Relaxed structures from a DFT study of the midpoint of the slip by 1/6[11-2] on (111) in a random fcc Cu0.833Zn0.167 alloy

They can include metastable forms and reference structures, such as a clean host or a free molecule. Learned potentials proposed many of the starting structures, and made any amorphous part.

The alloy (Cu60Zn12), relaxed in r2SCAN with the slip held at 50% of its length:
72
Lattice="7.6555 -4.4199 0 0 8.8398 0 0.638 0.3683 12.5547" pbc="T T T"
Cu 5.095 -1.463 1.047
Cu 1.253 5.149 1.049
Zn 3.793 5.141 1.012
Cu 2.544 7.381 1.047
Cu 7.658 -1.458 1.068
Cu 1.303 0.737 1.072
Cu 3.831 0.734 1.061
Cu 6.371 0.731 1.059
Cu 2.562 2.933 1.075
Cu 5.111 2.929 1.065
Cu 7.665 2.927 1.062
Zn 6.417 5.155 1.061
Cu 3.815 -0.715 3.137
Cu 6.367 -0.725 3.121
Cu 2.557 1.474 3.145
Cu 5.087 1.473 3.128
Cu 7.627 1.474 3.12
Cu 1.279 3.666 3.128
Cu 6.386 3.683 3.14
Cu 1.262 8.124 3.143
Cu 7.678 -2.935 3.156
Cu 3.83 3.675 3.152
Zn 2.493 5.909 3.164
Zn 5.123 5.919 3.198
Cu 6.384 -2.211 5.247
Cu 2.545 0.004 5.219
Cu 5.083 -0.002 5.219
Zn 7.651 -0.04 5.192
Cu 1.291 2.192 5.224
Cu 3.809 2.203 5.222
Zn 6.353 2.239 5.22
Cu 2.556 4.407 5.233
Cu 5.101 4.424 5.237
Cu 7.66 4.439 5.227
Cu 1.262 6.653 5.233
Cu 3.815 6.651 5.238
Cu 5.109 -1.461 7.301
Cu 7.667 -1.488 7.307
Cu 1.282 0.736 7.297
Cu 3.82 0.732 7.297
Cu 6.361 0.742 7.31
Cu 2.553 2.929 7.313
Cu 5.086 2.927 7.313
Cu 7.653 2.968 7.308
Zn 1.262 5.176 7.342
Zn 3.864 5.16 7.318
Cu 6.398 5.163 7.302
Cu 2.555 7.386 7.298
Cu 7.667 -2.95 9.371
Cu 3.819 -0.737 9.376
Zn 6.379 -0.736 9.398
Cu 2.552 1.462 9.372
Cu 5.08 1.462 9.397
Cu 7.658 1.48 9.411
Cu 1.284 3.683 9.398
Cu 3.817 3.67 9.407
Zn 6.37 3.668 9.387
Cu 2.566 5.904 9.405
Cu 5.106 5.896 9.401
Cu 1.299 8.088 9.36
Cu 4.464 -1.831 11.51
Cu 7.021 -1.841 11.532
Zn 0.666 0.323 11.496
Cu 3.219 0.366 11.523
Cu 5.745 0.373 11.545
Zn 1.95 2.604 11.533
Cu 4.49 2.576 11.545
Cu 0.63 4.794 11.539
Cu 3.187 4.795 11.512
Cu 5.741 4.784 11.524
Cu 1.924 6.981 11.526
Cu 7.018 2.555 11.552

The alloy (Cu60Zn12), relaxed in r2SCAN with the slip held at 50% of its length:
72
Lattice="7.6557 -4.42 0 0 8.8401 0 -0.638 0.3683 12.5582" pbc="T T T"
Cu 5.748 -3.311 1.214
Zn 4.452 -1.121 1.191
Cu 7.032 -1.096 1.183
Cu 0.641 1.105 1.18
Cu 3.168 1.111 1.2
Zn 5.754 1.136 1.18
Cu 1.902 3.3 1.22
Cu 4.443 3.314 1.224
Cu 7.023 3.321 1.16
Cu 0.656 5.525 1.179
Cu 3.192 5.512 1.22
Cu 1.912 7.727 1.168
Zn 7.01 -2.547 3.277
Cu 3.195 -0.363 3.284
Cu 5.732 -0.348 3.287
Cu 1.921 1.844 3.289
Cu 4.456 1.848 3.288
Cu 7.021 1.832 3.278
Cu 3.181 4.041 3.27
Cu 5.744 4.034 3.259
Cu 0.633 4.063 3.267
Cu 1.92 6.252 3.262
Cu 4.456 6.263 3.279
Zn 0.662 8.439 3.266
Cu 3.179 -1.828 5.342
Cu 4.462 0.39 5.343
Zn 4.484 4.77 5.328
Cu 7.044 -4.065 5.359
Cu 5.738 -1.825 5.359
Cu 1.923 0.371 5.375
Cu 6.999 0.368 5.363
Cu 0.634 2.567 5.373
Cu 3.185 2.566 5.362
Cu 5.755 2.563 5.351
Zn 1.876 4.785 5.357
Cu 0.633 6.995 5.371
Zn 5.8 -3.334 7.45
Cu 7.03 -1.095 7.445
Zn 4.448 -1.041 7.416
Cu 3.181 1.128 7.443
Cu 5.753 1.12 7.437
Cu 1.902 3.304 7.44
Cu 4.48 3.294 7.426
Cu 7.035 3.294 7.444
Cu 3.189 5.533 7.44
Cu 1.9 7.737 7.441
Cu 0.66 1.102 7.45
Cu 0.634 5.523 7.454
Cu 7.04 -2.571 9.541
Cu 3.166 -0.352 9.53
Cu 5.754 -0.349 9.526
Cu 1.901 1.823 9.532
Cu 4.473 1.823 9.516
Cu 7.021 1.839 9.513
Cu 0.624 4.047 9.522
Zn 3.175 4.006 9.49
Cu 5.758 4.037 9.527
Cu 1.895 6.269 9.521
Cu 0.636 8.47 9.519
Zn 4.466 -2.534 9.568
Cu 7.05 -4.047 11.599
Cu 5.761 -1.837 11.626
Cu 1.909 0.378 11.606
Cu 4.461 0.357 11.59
Cu 6.995 0.37 11.594
Cu 0.638 2.579 11.62
Cu 3.191 2.562 11.616
Cu 5.759 2.557 11.576
Cu 0.618 7.02 11.591
Cu 3.161 7.006 11.62
Zn 1.853 4.805 11.65
Zn 4.524 4.759 11.677

The alloy (Cu60Zn12), relaxed in r2SCAN with the slip held at 50% of its length:
72
Lattice="7.6557 -4.42 0 0 8.8401 0 0 -0.7367 12.5562" pbc="T T T"
Cu 6.397 -3.686 1.125
Cu 2.545 -1.468 1.105
Zn 5.088 -1.51 1.128
Cu 1.288 0.746 1.102
Cu 3.817 0.736 1.119
Zn 6.393 0.77 1.13
Cu 0.014 2.947 1.119
Cu 2.547 2.932 1.132
Cu 5.094 2.939 1.135
Cu 3.811 5.136 1.138
Cu 1.271 5.168 1.144
Cu 0.005 7.392 1.094
Cu 3.821 2.94 3.241
Cu 6.387 2.936 3.239
Cu 5.095 5.166 3.244
Zn 7.649 -3.651 3.256
Cu 3.829 -1.467 3.273
Cu 6.37 -1.454 3.275
Cu 2.557 0.744 3.26
Cu 5.092 0.751 3.269
Cu 1.273 2.954 3.256
Cu 0 5.134 3.289
Cu 2.559 5.14 3.26
Zn 1.298 7.323 3.256
Cu 6.375 -2.933 5.339
Cu 5.101 -0.711 5.329
Cu 3.822 1.463 5.342
Cu 6.391 1.461 5.342
Zn 2.512 3.679 5.343
Zn 5.12 3.671 5.302
Cu 3.819 5.908 5.327
Cu 0.028 8.088 5.342
Cu 2.563 -0.732 5.357
Cu 7.636 -0.742 5.356
Cu 1.271 1.459 5.353
Cu 1.273 5.889 5.366
Zn 5.087 -2.145 7.396
Cu 1.299 -0.006 7.432
Cu 3.821 0.025 7.43
Cu 6.393 0.016 7.428
Cu 0.011 2.217 7.429
Cu 2.538 2.198 7.418
Cu 5.117 2.191 7.409
Cu 1.271 4.418 7.442
Cu 3.826 4.43 7.418
Zn 6.438 4.398 7.429
Cu 0.018 6.608 7.434
Cu 2.539 6.636 7.427
Cu 3.808 -1.456 9.516
Cu 6.392 -1.452 9.516
Cu 0.023 0.741 9.523
Cu 2.54 0.716 9.514
Cu 5.113 0.72 9.507
Cu 1.259 2.941 9.505
Zn 3.811 2.899 9.463
Cu 6.395 2.933 9.513
Cu 0.002 5.157 9.509
Cu 2.532 5.165 9.501
Zn 5.106 5.199 9.54
Cu 1.274 7.364 9.51
Cu 6.404 -2.937 11.6
Cu 2.549 -0.736 11.589
Cu 5.093 -0.739 11.585
Cu 7.64 -0.734 11.585
Cu 1.276 1.465 11.595
Cu 3.824 1.455 11.595
Cu 6.386 1.461 11.577
Zn 2.5 3.69 11.623
Zn 5.148 3.663 11.649
Cu 1.264 5.908 11.584
Cu 3.807 5.904 11.598
Cu 0.027 8.107 11.587

The alloy (Cu60Zn12), relaxed in r2SCAN with the slip held at 50% of its length:
72
Lattice="7.6557 -4.42 0 0 8.8401 0 0.638 0.3683 12.5553" pbc="T T T"
Zn 5.088 -1.499 1.103
Cu 7.675 -1.464 1.096
Cu 1.285 0.741 1.091
Cu 3.811 0.739 1.104
Zn 6.389 0.764 1.105
Cu 2.55 2.936 1.124
Cu 5.091 2.94 1.122
Cu 7.657 2.957 1.086
Cu 3.817 5.141 1.126
Cu 1.275 5.17 1.122
Cu 6.4 5.151 1.118
Cu 2.542 7.367 1.088
Zn 7.657 -2.915 3.192
Cu 3.832 -0.727 3.192
Cu 6.374 -0.725 3.203
Cu 2.566 1.478 3.197
Cu 5.09 1.473 3.195
Cu 7.65 1.462 3.2
Cu 1.287 3.701 3.195
Cu 3.827 3.675 3.182
Cu 6.368 3.657 3.165
Cu 2.556 5.895 3.178
Cu 5.089 5.89 3.18
Zn 1.289 8.073 3.184
Cu 4.458 -1.831 5.308
Cu 7.02 -1.823 5.333
Cu 0.679 0.359 5.334
Cu 3.206 0.369 5.339
Cu 5.74 0.394 5.313
Cu 1.902 2.561 5.334
Cu 4.456 2.565 5.325
Cu 7.027 2.57 5.326
Cu 0.613 4.788 5.338
Zn 3.139 4.779 5.32
Zn 5.755 4.771 5.295
Cu 1.916 6.997 5.347
Zn 7.077 -3.339 7.415
Cu 3.177 -1.1 7.412
Zn 5.722 -1.04 7.38
Cu 1.941 1.1 7.42
Cu 4.46 1.13 7.415
Cu 7.031 1.122 7.412
Cu 0.65 3.324 7.415
Cu 3.175 3.303 7.399
Cu 5.755 3.294 7.393
Cu 1.907 5.524 7.424
Cu 4.461 5.535 7.4
Cu 0.656 7.713 7.421
Zn 4.45 4.004 9.445
Zn 5.744 -2.534 9.523
Cu 1.911 -0.37 9.496
Cu 4.444 -0.351 9.499
Cu 7.029 -0.348 9.498
Cu 0.662 1.845 9.508
Cu 3.179 1.822 9.5
Cu 5.751 1.825 9.489
Cu 1.899 4.046 9.487
Cu 7.033 4.037 9.501
Cu 0.639 6.262 9.493
Cu 3.17 6.27 9.484
Cu 4.445 -1.83 11.579
Cu 7.043 -1.832 11.581
Cu 0.664 0.37 11.577
Cu 3.186 0.369 11.575
Cu 5.729 0.366 11.563
Cu 1.915 2.569 11.583
Cu 4.464 2.56 11.583
Cu 7.023 2.566 11.563
Cu 0.624 4.791 11.565
Zn 3.14 4.795 11.606
Zn 5.787 4.771 11.633
Cu 1.9 7.012 11.568

The alloy (Cu60Zn12), relaxed in r2SCAN with the slip held at 50% of its length:
72
Lattice="7.6557 -4.42 0 0 8.8401 0 -0.638 0.3683 12.5583" pbc="T T T"
Cu 6.398 -3.688 1.099
Zn 5.085 -1.5 1.084
Cu 1.284 0.741 1.076
Cu 3.814 0.738 1.089
Zn 6.392 0.766 1.087
Cu 2.548 2.934 1.103
Cu 5.094 2.942 1.108
Cu 0.015 2.954 1.074
Cu 3.816 5.141 1.11
Cu 1.274 5.168 1.107
Cu 0.004 7.379 1.071
Cu 2.541 7.366 1.076
Cu 3.834 -0.729 3.178
Cu 6.372 -0.719 3.179
Zn -0.009 1.504 3.176
Cu 2.561 1.474 3.176
Cu 5.095 1.481 3.179
Cu 1.273 3.69 3.164
Cu 3.819 3.673 3.159
Cu 6.383 3.668 3.154
Cu -0.001 5.887 3.192
Cu 2.557 5.885 3.166
Cu 5.093 5.892 3.168
Zn 1.297 8.074 3.177
Cu 3.821 -2.202 5.231
Cu 5.11 0.017 5.227
Zn 5.128 4.395 5.213
Cu 6.374 -2.19 5.253
Cu 0.019 -0.006 5.273
Cu 2.561 0.005 5.277
Cu 1.275 2.199 5.268
Cu 3.822 2.194 5.25
Cu 6.387 2.198 5.255
Cu -0.02 4.42 5.263
Zn 2.512 4.418 5.257
Cu 1.267 6.632 5.281
Zn 5.801 -3.339 7.397
Cu 1.899 -1.097 7.404
Cu 7.028 -1.102 7.399
Zn 4.442 -1.039 7.352
Cu 0.665 1.1 7.409
Cu 3.179 1.138 7.405
Cu 5.757 1.114 7.389
Cu 1.891 3.308 7.395
Cu 4.486 3.298 7.375
Cu 7.046 3.285 7.402
Cu 0.636 5.518 7.405
Cu 3.182 5.543 7.392
Zn 3.176 4.003 9.43
Cu 7.04 -2.574 9.49
Zn 4.467 -2.533 9.503
Cu 3.169 -0.351 9.484
Cu 5.752 -0.348 9.477
Cu 1.903 1.823 9.492
Cu 4.478 1.825 9.474
Cu 7.019 1.84 9.477
Cu 0.622 4.046 9.476
Cu 5.758 4.036 9.481
Cu 1.892 6.27 9.474
Cu 0.634 8.47 9.485
Cu 4.455 0.367 11.547
Cu 7.003 0.371 11.547
Cu 5.747 2.568 11.548
Cu 7.042 -4.049 11.562
Cu 5.766 -1.831 11.563
Cu 1.911 0.368 11.563
Cu 0.637 2.568 11.567
Cu 3.188 2.56 11.571
Zn 1.865 4.795 11.593
Zn 4.509 4.771 11.617
Cu 0.626 7.012 11.556
Cu 3.169 7.009 11.565

The alloy (Cu60Zn12), relaxed in r2SCAN with the slip held at 50% of its length:
72
Lattice="7.6557 -4.42 0 0 8.8401 0 0 -0.7367 12.5563" pbc="T T T"
Cu 6.396 -3.688 1.081
Cu 2.543 -1.474 1.06
Zn 5.086 -1.499 1.072
Cu 1.283 0.742 1.061
Cu 3.814 0.738 1.079
Zn 6.391 0.766 1.077
Cu 2.549 2.935 1.084
Cu 5.094 2.941 1.09
Cu 0.014 2.955 1.06
Cu 3.818 5.14 1.092
Cu 1.276 5.168 1.088
Cu 0.003 7.379 1.056
Cu 1.273 3.69 3.145
Cu 3.821 3.672 3.141
Cu 6.379 3.668 3.139
Cu 2.56 5.884 3.147
Cu 5.092 -2.948 3.158
Zn 7.644 -2.917 3.158
Zn 1.3 -0.766 3.155
Cu 3.836 -0.731 3.17
Cu 6.37 -0.719 3.172
Cu 2.56 1.476 3.161
Cu 5.095 1.48 3.17
Cu 0.001 5.887 3.173
Cu 3.819 -2.194 5.23
Cu 6.372 -2.193 5.244
Cu 0.026 -0.015 5.242
Cu 5.1 0.019 5.234
Cu 7.638 -0.001 5.243
Cu 1.27 2.197 5.246
Cu 3.822 2.197 5.236
Cu 6.392 2.196 5.235
Zn 2.512 4.419 5.233
Zn 5.12 4.403 5.21
Cu 2.563 0.003 5.258
Cu 1.275 6.63 5.255
Zn 6.444 -3.701 7.324
Cu 2.54 -1.474 7.331
Zn 5.085 -1.417 7.326
Cu 1.298 0.733 7.331
Cu 3.817 0.761 7.328
Cu 6.391 0.752 7.321
Cu 2.537 2.948 7.304
Cu 5.119 2.928 7.301
Cu 0.011 2.96 7.32
Cu 1.27 5.157 7.331
Cu 3.824 5.161 7.317
Cu 0.019 7.34 7.329
Zn 3.811 2.888 9.407
Cu 3.806 -1.458 9.479
Cu 6.396 -1.451 9.473
Cu 0.02 0.735 9.482
Cu 2.54 0.71 9.475
Cu 5.116 0.722 9.459
Cu 1.262 2.94 9.453
Cu 6.393 2.94 9.459
Cu 0.004 5.165 9.456
Cu 2.534 5.167 9.453
Zn 5.099 5.204 9.479
Cu 1.274 7.365 9.469
Cu 6.402 -2.937 11.548
Cu 5.093 -0.736 11.535
Cu 7.643 -0.731 11.533
Cu 6.387 1.463 11.531
Cu 1.264 5.908 11.54
Cu 3.807 5.902 11.548
Cu 0.025 8.105 11.547
Cu 2.547 -0.736 11.551
Cu 1.275 1.464 11.551
Cu 3.825 1.452 11.554
Zn 2.504 3.689 11.568
Zn 5.147 3.665 11.592

The alloy (Cu60Zn12), relaxed in r2SCAN with the slip held at 50% of its length:
72
Lattice="7.6557 -4.42 0 0 8.8401 0 0.638 0.3683 12.5552" pbc="T T T"
Cu 7.668 -1.466 1.039
Cu 1.287 0.74 1.045
Cu 7.66 2.959 1.044
Cu 2.543 7.365 1.048
Zn 5.087 -1.499 1.056
Cu 3.815 0.74 1.067
Zn 6.391 0.768 1.059
Cu 2.545 2.932 1.068
Cu 5.095 2.943 1.077
Cu 3.818 5.14 1.076
Cu 1.271 5.168 1.075
Cu 6.399 5.151 1.063
Zn 7.645 -2.917 3.139
Cu 2.561 1.476 3.148
Cu 1.272 3.69 3.132
Cu 3.819 3.672 3.125
Cu 6.379 3.669 3.125
Cu 2.559 5.883 3.132
Cu 5.094 5.891 3.137
Zn 1.3 8.072 3.14
Cu 3.836 -0.73 3.152
Cu 6.37 -0.718 3.153
Cu 5.095 1.483 3.154
Cu 7.656 1.467 3.16
Cu 6.375 -2.196 5.223
Cu 2.564 0.003 5.241
Cu 5.102 0.023 5.211
Cu 7.638 -0.001 5.232
Cu 1.272 2.197 5.236
Cu 3.823 2.199 5.224
Cu 6.39 2.197 5.222
Zn 2.513 4.417 5.223
Zn 5.118 4.403 5.191
Cu 7.681 4.406 5.225
Cu 1.273 6.629 5.243
Cu 3.819 6.644 5.207
Cu 7.666 -1.465 7.308
Zn 5.087 -1.406 7.282
Cu 1.299 0.73 7.312
Cu 3.821 0.762 7.309
Cu 6.392 0.754 7.304
Cu 2.538 2.934 7.302
Cu 5.114 2.926 7.292
Cu 7.674 2.925 7.311
Zn 6.44 5.135 7.317
Cu 1.271 5.157 7.321
Cu 3.825 5.165 7.306
Cu 2.541 7.369 7.308
Cu 7.687 -2.94 9.404
Cu 3.811 -0.722 9.399
Cu 6.401 -0.707 9.397
Cu 2.539 1.445 9.394
Cu 5.112 1.459 9.388
Cu 7.656 1.48 9.384
Zn 3.803 3.628 9.358
Cu 1.26 3.681 9.384
Cu 6.384 3.668 9.392
Cu 2.532 5.899 9.386
Zn 5.111 5.938 9.417
Cu 1.27 8.099 9.39
Cu 4.447 -1.828 11.54
Cu 7.03 -1.833 11.521
Cu 0.672 0.368 11.53
Cu 3.193 0.37 11.534
Cu 5.728 0.372 11.524
Cu 1.903 2.562 11.523
Cu 4.467 2.565 11.541
Cu 7.026 2.57 11.517
Cu 0.614 4.788 11.51
Cu 1.903 7.009 11.527
Zn 3.137 4.792 11.566
Zn 5.798 4.773 11.574
